Relaxed point defects in SnZr2O5 (C2/c)

Each is one defect in a periodic cell, named by the atoms that it adds and removes. Nearby atoms may have rearranged, and its site needn't be the most stable one. Unless it was free, the lattice is the bulk crystal's, which may come from another functional.

N in place of one O atom (NO79Sn16Zr32, charge +1), loosely relaxed in r2SCAN+rVV10:
128
Lattice="2.8268 0 -10.244 1.4134 10.4971 -5.122 15.7204 -2.6243 -0.1046" pbc="T T T"
O 17.451 7.879 -14.792
Zr 7.74 9.395 -14.347
Zr 15.788 6.752 -13.92
O 9.398 8.298 -13.897
O 14.545 8.332 -13.366
Sn 18.007 4.052 -13.256
O 6.376 7.87 -13.321
O 11.168 5.291 -12.992
O 11.622 7.837 -12.73
Sn 4.78 9.088 -12.47
O 8.239 4.801 -12.366
O 16.4 5.255 -12.407
O 16.704 2.602 -12.188
O 16.718 7.833 -12.213
Zr 9.953 3.734 -11.905
Zr 9.96 8.979 -11.902
O 13.381 4.809 -11.815
Zr 7.01 6.371 -11.789
Zr 15.071 3.754 -11.359
Zr 12.141 1.111 -11.251
O 8.706 2.191 -11.345
O 8.687 7.449 -11.338
Zr 12.139 6.356 -11.25
O 5.381 5.214 -10.945
O 13.857 2.164 -10.787
O 13.836 7.414 -10.812
Sn 17.299 1.202 -10.699
O 5.712 2.614 -10.741
Sn 17.307 6.455 -10.709
O 5.66 7.873 -10.749
O 10.466 -0.033 -10.436
O 10.464 5.215 -10.43
O 10.923 2.669 -10.166
O 10.915 7.911 -10.165
Sn 4.081 1.427 -9.902
O 15.725 5.246 -9.882
Sn 4.067 6.661 -9.877
O 15.67 -0.001 -9.849
O 7.554 0.453 -9.808
O 7.554 5.697 -9.804
O 16.004 7.914 -9.653
O 16.007 2.694 -9.6
Zr 9.259 1.526 -9.345
O 12.692 5.683 -9.258
Zr 9.25 6.768 -9.344
O 12.668 0.449 -9.245
Zr 6.313 4.126 -9.234
Zr 6.303 9.383 -9.236
Zr 14.364 1.494 -8.784
O 8.001 3.059 -8.779
Zr 14.376 6.767 -8.793
O 7.976 8.301 -8.781
Zr 11.428 -1.103 -8.691
Zr 11.441 4.15 -8.687
O 4.692 0.051 -8.397
O 4.691 5.289 -8.385
Sn 16.605 -1.205 -8.157
O 4.979 2.632 -8.19
O 13.134 3.076 -8.226
O 4.958 7.878 -8.18
O 13.131 8.329 -8.229
Sn 16.513 4.089 -8.12
O 9.753 0.038 -7.874
O 9.77 5.289 -7.866
O 10.219 2.589 -7.605
O 10.203 7.839 -7.606
O 14.98 -0.02 -7.287
Sn 3.369 3.833 -7.32
N 15.037 5.271 -7.263
Sn 3.381 9.047 -7.304
O 6.85 -0.446 -7.243
O 6.856 4.801 -7.241
O 15.307 2.542 -7.077
O 15.322 7.907 -7.07
Zr 8.555 3.726 -6.783
Zr 8.543 8.986 -6.789
O 11.963 -0.448 -6.691
Zr 5.603 1.13 -6.675
O 11.99 4.823 -6.686
Zr 5.622 6.357 -6.669
Zr 13.659 -1.51 -6.246
O 7.293 2.19 -6.223
Zr 13.681 3.759 -6.24
O 7.275 7.458 -6.216
Zr 10.729 1.105 -6.128
Zr 10.729 6.359 -6.128
O 3.975 -0.041 -5.843
O 3.964 5.231 -5.818
O 12.42 2.163 -5.676
Sn 15.845 6.41 -5.664
O 12.426 7.43 -5.668
Sn 15.879 1.183 -5.569
O 4.298 2.641 -5.63
O 4.266 7.876 -5.624
O 9.048 -0.038 -5.308
O 9.057 5.217 -5.31
O 9.503 2.666 -5.043
O 9.5 7.913 -5.047
Sn 2.663 1.43 -4.776
Sn 2.679 6.698 -4.782
O 14.248 0.001 -4.733
O 6.13 0.455 -4.68
O 14.299 5.253 -4.673
O 6.145 5.695 -4.688
O 14.582 2.668 -4.508
Zr 7.834 1.524 -4.224
Zr 7.841 6.771 -4.221
O 11.256 0.443 -4.126
Zr 4.894 4.131 -4.112
O 11.273 5.688 -4.13
Zr 12.945 1.516 -3.678
O 6.586 3.07 -3.662
Zr 10.014 -1.099 -3.567
Zr 10.013 4.149 -3.569
O 3.218 0.013 -3.265
O 3.241 5.309 -3.296
O 3.584 2.62 -3.069
O 11.708 3.083 -3.11
Sn 15.179 -1.172 -3.038
O 8.342 0.041 -2.75
O 8.797 2.59 -2.48
O 13.559 0.032 -2.167
Sn 1.956 3.822 -2.207
O 5.428 -0.441 -2.134
O 10.551 -0.435 -1.569
Zr 4.189 1.124 -1.558
Zr 12.25 -1.492 -1.117
O 2.566 -0.056 -0.725

N in place of one O atom (NO179Sn36Zr72, charge -1), relaxed in r2SCAN+rVV10:
288
Lattice="0 -15.7456 0 -4.2401 0 15.366 -14.307 -7.8728 -5.0174" pbc="T T T"
O -12.441 -18.331 -3.16
O -12.442 -13.079 -3.164
O -12.44 -7.833 -3.16
O -12.118 -20.992 -2.95
O -12.122 -15.745 -2.952
O -12.124 -10.496 -2.955
O -6.923 -15.785 -2.372
O -6.924 -10.538 -2.375
O -6.924 -5.287 -2.376
Sn -13.745 -19.796 -2.103
Sn -13.746 -14.54 -2.103
Sn -13.756 -9.294 -2.108
O -10.277 -18.819 -2.009
O -10.278 -13.569 -2.01
O -10.276 -8.322 -2.009
Zr -8.584 -19.887 -1.555
Zr -8.587 -14.64 -1.555
Zr -8.584 -9.387 -1.554
O -5.173 -13.559 -1.457
O -5.178 -8.321 -1.458
Zr -11.526 -17.249 -1.444
Zr -11.525 -11.998 -1.445
Zr -11.524 -6.752 -1.444
O -5.178 -3.077 -1.447
O -9.836 -16.184 -0.996
Zr -3.475 -14.628 -1.003
O -9.832 -10.935 -0.998
Zr -3.481 -9.376 -1.012
O -9.833 -5.686 -0.996
Zr -3.42 -4.079 -1.03
Zr -6.411 -17.27 -0.899
Zr -6.416 -12.017 -0.901
Zr -6.398 -6.754 -0.897
O -13.15 -18.406 -0.6
O -13.147 -13.155 -0.601
O -13.146 -7.907 -0.599
O -12.826 -20.991 -0.391
O -4.736 -16.195 -0.441
O -12.827 -15.742 -0.391
Sn -1.259 -11.919 -0.361
O -4.727 -10.949 -0.443
O -12.82 -10.495 -0.389
Sn -1.263 -6.687 -0.355
O -4.714 -5.707 -0.448
Sn -1.251 -1.464 -0.407
O -8.09 -18.405 -0.079
O -8.084 -13.156 -0.081
O -8.08 -7.907 -0.08
O -7.633 -15.702 0.187
O -7.628 -10.454 0.187
O -7.628 -5.204 0.187
Sn -14.452 -22.193 0.459
Sn -14.452 -16.94 0.46
O -2.881 -13.112 0.502
Sn -14.454 -11.688 0.457
O -2.889 -7.876 0.5
O -10.987 -17.916 0.552
O -10.982 -12.668 0.551
O -10.982 -7.421 0.551
O -2.909 -2.63 0.57
O -2.592 -15.696 0.71
O -2.564 -10.454 0.706
O -2.541 -5.203 0.698
Zr -9.295 -16.847 1.006
Zr -9.293 -11.598 1.005
Zr -9.292 -6.351 1.004
Zr -12.232 -19.487 1.117
O -5.892 -17.916 1.111
Zr -12.231 -14.236 1.115
O -5.881 -12.676 1.105
Zr -12.232 -8.989 1.116
O -5.878 -7.426 1.108
Zr -4.183 -6.35 1.53
O -10.541 -20.551 1.565
Zr -4.183 -16.864 1.557
O -10.541 -15.302 1.565
Zr -4.185 -11.615 1.55
O -10.539 -10.054 1.565
Zr -7.123 -14.224 1.662
Zr -7.122 -8.971 1.659
Zr -7.123 -3.724 1.66
O -13.856 -18.329 1.961
O -13.855 -13.079 1.959
O -13.856 -7.834 1.962
O -5.437 -15.285 2.122
O -5.433 -10.042 2.115
O -5.435 -4.788 2.114
O -13.534 -20.994 2.168
O -13.532 -15.744 2.168
Sn -1.97 -14.326 2.2
O -13.532 -10.496 2.168
Sn -1.969 -9.066 2.206
Sn -1.971 -3.81 2.208
O -8.794 -18.329 2.482
O -8.791 -13.08 2.481
O -8.791 -7.832 2.48
O -8.336 -15.782 2.748
O -8.335 -10.534 2.746
O -8.337 -5.285 2.747
Sn -15.159 -19.794 3.024
Sn -15.158 -14.544 3.023
Sn -15.163 -9.301 3.025
O -11.692 -18.82 3.112
O -11.69 -13.569 3.111
O -3.593 -13.118 3.062
O -11.69 -8.321 3.112
O -3.593 -7.867 3.057
O -3.597 -2.614 3.091
O -3.271 -15.782 3.276
O -3.27 -10.534 3.268
O -3.273 -5.282 3.261
Zr -10.003 -19.889 3.567
Zr -10.002 -14.639 3.568
Zr -10.001 -9.391 3.566
Zr -12.938 -17.248 3.678
O -6.59 -13.559 3.667
Zr -12.938 -12 3.678
O -6.589 -8.315 3.665
Zr -12.939 -6.753 3.678
O -6.593 -3.067 3.668
O -11.246 -16.185 4.125
Zr -4.896 -14.624 4.112
O -11.244 -10.937 4.125
Zr -4.894 -9.375 4.109
O -11.248 -5.688 4.125
Zr -4.895 -4.126 4.11
Zr -7.832 -17.263 4.223
Zr -7.831 -12.013 4.221
Zr -7.831 -6.766 4.221
O -14.562 -18.405 4.522
O -14.555 -13.161 4.521
O -14.562 -7.909 4.522
O -14.238 -20.99 4.73
O -6.141 -16.197 4.674
O -14.237 -15.743 4.73
O -6.141 -10.945 4.675
O -14.234 -10.493 4.73
O -6.143 -5.701 4.674
Sn -2.674 -11.924 4.767
Sn -2.676 -6.673 4.758
Sn -2.672 -1.427 4.776
O -9.499 -18.407 5.041
O -9.497 -13.157 5.041
O -9.499 -7.91 5.041
O -9.043 -15.704 5.309
O -9.042 -10.455 5.307
O -9.044 -5.209 5.307
Sn -15.867 -22.19 5.582
Sn -15.865 -16.937 5.585
O -4.301 -13.118 5.62
Sn -15.877 -11.694 5.58
O -4.301 -7.872 5.617
O -4.303 -2.624 5.623
O -12.398 -17.915 5.674
O -12.395 -12.667 5.674
O -12.399 -7.419 5.674
O -3.982 -15.704 5.831
O -3.978 -10.455 5.828
O -3.979 -5.21 5.823
Zr -10.707 -16.848 6.132
Zr -10.707 -11.598 6.128
Zr -10.71 -6.35 6.129
Zr -13.645 -19.485 6.24
O -7.298 -17.923 6.225
Zr -13.643 -14.238 6.239
O -7.295 -12.673 6.225
Zr -13.647 -8.989 6.239
O -7.296 -7.429 6.224
O -11.954 -20.55 6.686
Zr -5.602 -16.864 6.675
O -11.952 -15.303 6.687
Zr -5.6 -11.612 6.672
O -11.954 -10.054 6.686
Zr -5.602 -6.364 6.671
Zr -8.536 -14.223 6.785
Zr -8.538 -8.974 6.783
Zr -8.539 -3.727 6.784
O -15.267 -18.326 7.082
O -15.268 -13.079 7.08
O -15.27 -7.832 7.084
O -6.847 -15.289 7.234
O -6.847 -10.042 7.235
O -6.847 -4.794 7.229
O -14.949 -20.991 7.289
O -14.944 -15.743 7.29
Sn -3.382 -14.317 7.331
O -14.953 -10.495 7.29
Sn -3.381 -9.064 7.326
Sn -3.374 -3.819 7.322
O -10.206 -18.327 7.603
O -10.205 -13.078 7.602
O -10.205 -7.832 7.601
O -9.748 -15.781 7.87
O -9.75 -10.533 7.868
O -9.751 -5.286 7.867
Sn -16.574 -19.791 8.144
Sn -16.578 -14.538 8.14
Sn -16.581 -9.3 8.146
O -13.105 -18.819 8.235
O -13.103 -13.57 8.233
O -5.005 -13.116 8.18
O -13.107 -8.323 8.235
O -5.007 -7.867 8.179
O -4.996 -2.625 8.158
O -4.686 -15.78 8.389
O -4.683 -10.531 8.388
O -4.682 -5.281 8.385
Zr -11.412 -19.885 8.693
Zr -11.412 -14.64 8.692
Zr -11.416 -9.391 8.689
Zr -14.351 -17.247 8.801
O -8 -13.559 8.784
Zr -14.352 -12.001 8.798
O -8.001 -8.313 8.783
Zr -14.353 -6.75 8.801
O -8.005 -3.07 8.782
O -12.66 -16.184 9.249
Zr -6.314 -14.637 9.243
O -12.661 -10.937 9.248
Zr -6.306 -9.374 9.232
O -12.661 -5.686 9.249
Zr -6.305 -4.122 9.235
Zr -9.243 -12.016 9.344
Zr -9.244 -6.765 9.345
Zr -9.23 -17.26 9.355
O -15.972 -18.406 9.645
O -15.972 -13.159 9.645
O -15.973 -7.911 9.644
O -15.652 -20.991 9.85
O -7.547 -16.197 9.789
O -7.556 -10.942 9.794
O -7.559 -5.699 9.79
O -15.651 -15.744 9.854
Sn -4.091 -11.925 9.888
O -15.653 -10.496 9.851
Sn -4.093 -6.656 9.899
Sn -4.088 -1.424 9.888
O -10.91 -18.407 10.165
O -10.909 -13.158 10.163
O -10.915 -7.911 10.162
O -10.455 -15.704 10.432
O -10.457 -10.457 10.429
O -10.454 -5.208 10.431
Sn -17.284 -22.196 10.704
Sn -17.279 -16.943 10.704
O -5.721 -13.118 10.737
Sn -17.285 -11.692 10.7
O -5.709 -7.872 10.739
O -5.708 -2.607 10.679
O -13.808 -17.918 10.796
O -13.81 -12.67 10.795
O -13.81 -7.42 10.795
O -5.392 -10.457 10.948
O -5.408 -5.201 10.946
O -5.377 -15.708 10.96
Zr -12.116 -16.851 11.253
O -8.706 -12.68 11.344
Zr -12.12 -11.603 11.251
O -8.709 -7.434 11.343
Zr -12.118 -6.35 11.252
Zr -15.057 -19.487 11.36
O -8.706 -17.921 11.35
Zr -15.057 -14.24 11.36
Zr -15.057 -8.99 11.361
O -13.368 -20.552 11.808
Zr -6.978 -16.892 11.839
O -13.367 -15.305 11.81
Zr -7.016 -11.613 11.795
O -13.366 -10.055 11.808
Zr -7.013 -6.365 11.796
Zr -9.936 -14.234 11.912
Zr -9.952 -8.975 11.904
Zr -9.936 -3.725 11.912
O -8.259 -15.305 12.376
O -8.266 -10.05 12.36
O -8.257 -4.799 12.352
Sn -4.796 -14.304 12.451
Sn -4.793 -9.072 12.451
Sn -4.798 -3.805 12.482
O -11.618 -18.331 12.726
O -11.616 -13.084 12.724
O -11.616 -7.833 12.723
O -6.426 -13.091 13.305
O -6.424 -7.898 13.295
N -6.354 -2.614 13.332
O -6.066 -15.702 13.527
O -6.095 -10.53 13.511
O -6.096 -5.351 13.507
